Relaxed structures: Al0.3125Ga0.6875As0.9375Sb0.0625/AlAs on In0.05Ga0.95As(001)

Each layer is strained to the substrate's lattice, and an alloy is one quasirandom cell.

A superlattice of the two layers (Al33As46Ga15Sb2), relaxed in r2SCAN:
96
Lattice="8.0228 0 0 0 8.0228 0 0 0 34.0566" pbc="T T T"
Al 4.012 0.003 0.718
Al 8.021 0.026 0.682
Al 4.012 4.008 0.714
Ga 8.02 3.978 0.68
As 1.986 0.026 2.103
As 6.036 0.022 2.107
As 1.988 3.989 2.105
As 6.034 3.992 2.109
Al 1.898 6.02 3.462
Ga 6.109 6.018 3.484
Ga 2 2.007 3.564
Ga 6.023 2.006 3.563
As 0 2.006 4.983
As 4.012 2.005 4.983
As 0.004 6.018 4.982
Sb 4.006 6.015 4.97
Ga 8.022 0.006 6.403
Ga 8.022 4.007 6.402
Ga 4.014 0.082 6.475
Ga 4.014 3.926 6.475
As 1.991 0.016 7.847
As 6.034 0.013 7.85
As 1.992 3.997 7.846
As 6.033 3.999 7.848
Ga 2.005 6.016 9.247
Al 6.017 6.016 9.248
Ga 1.993 2.008 9.266
Ga 6.031 2.007 9.261
As 4.014 2.006 10.669
As 8.021 2.002 10.665
As 4.013 6.018 10.669
As 8.02 6.019 10.667
Al 0.002 0.016 12.069
Al 4.011 0.002 12.085
Ga 0 3.993 12.063
Al 4.009 4.011 12.081
As 1.993 0.022 13.482
As 6.032 0.018 13.482
As 1.993 3.997 13.483
As 6.03 3.999 13.483
Al 1.906 6.021 14.849
Ga 2 2.01 14.936
Ga 6.023 2.008 14.932
Ga 6.101 6.019 14.864
As 4.013 2.007 16.36
As 8.022 2.007 16.36
As 0.003 6.019 16.363
Sb 4.007 6.016 16.366
Al 8.022 0.006 17.779
Al -0.001 4.007 17.779
Al 4.014 0.099 17.874
Al 4.015 3.912 17.876
As 1.982 0.02 19.237
As 6.043 0.021 19.24
As 1.981 3.992 19.238
As 6.044 3.991 19.241
Al 2.004 6.017 20.631
Al 6.02 6.017 20.631
Al 1.98 2.006 20.669
Al 6.045 2.006 20.671
As 4.012 6.017 22.043
As 0.002 2.005 22.1
As 4.012 2.006 22.05
As 0.001 6.017 22.051
Al 0.001 4.022 23.481
Al 4.012 4.013 23.462
Al 0.001 8.011 23.481
Al 4.012 8.021 23.462
As 2.011 4.015 24.882
As 6.013 4.015 24.882
As 2.011 8.019 24.882
As 6.013 8.019 24.882
Al 2.007 2.005 26.291
Al 6.016 2.005 26.291
Al 2.008 6.017 26.295
Al 6.015 6.017 26.295
As 0 2.005 27.703
As 4.011 2.005 27.704
As 0 6.017 27.703
As 4.011 6.017 27.703
Al 0 4.012 29.115
Al 4.011 4.014 29.111
Al 0 8.021 29.116
Al 4.011 8.019 29.113
As 2.009 4.015 30.524
As 6.013 4.016 30.523
As 2.008 8.017 30.526
As 6.014 8.017 30.524
Al 2.017 2.006 31.926
Al 6.005 2.006 31.923
Al 2.006 6.015 31.945
Al 6.016 6.015 31.945
As 8.021 1.999 33.302
As 4.013 2.005 33.354
As -0.001 6.016 33.356
As 4.011 6.017 33.363
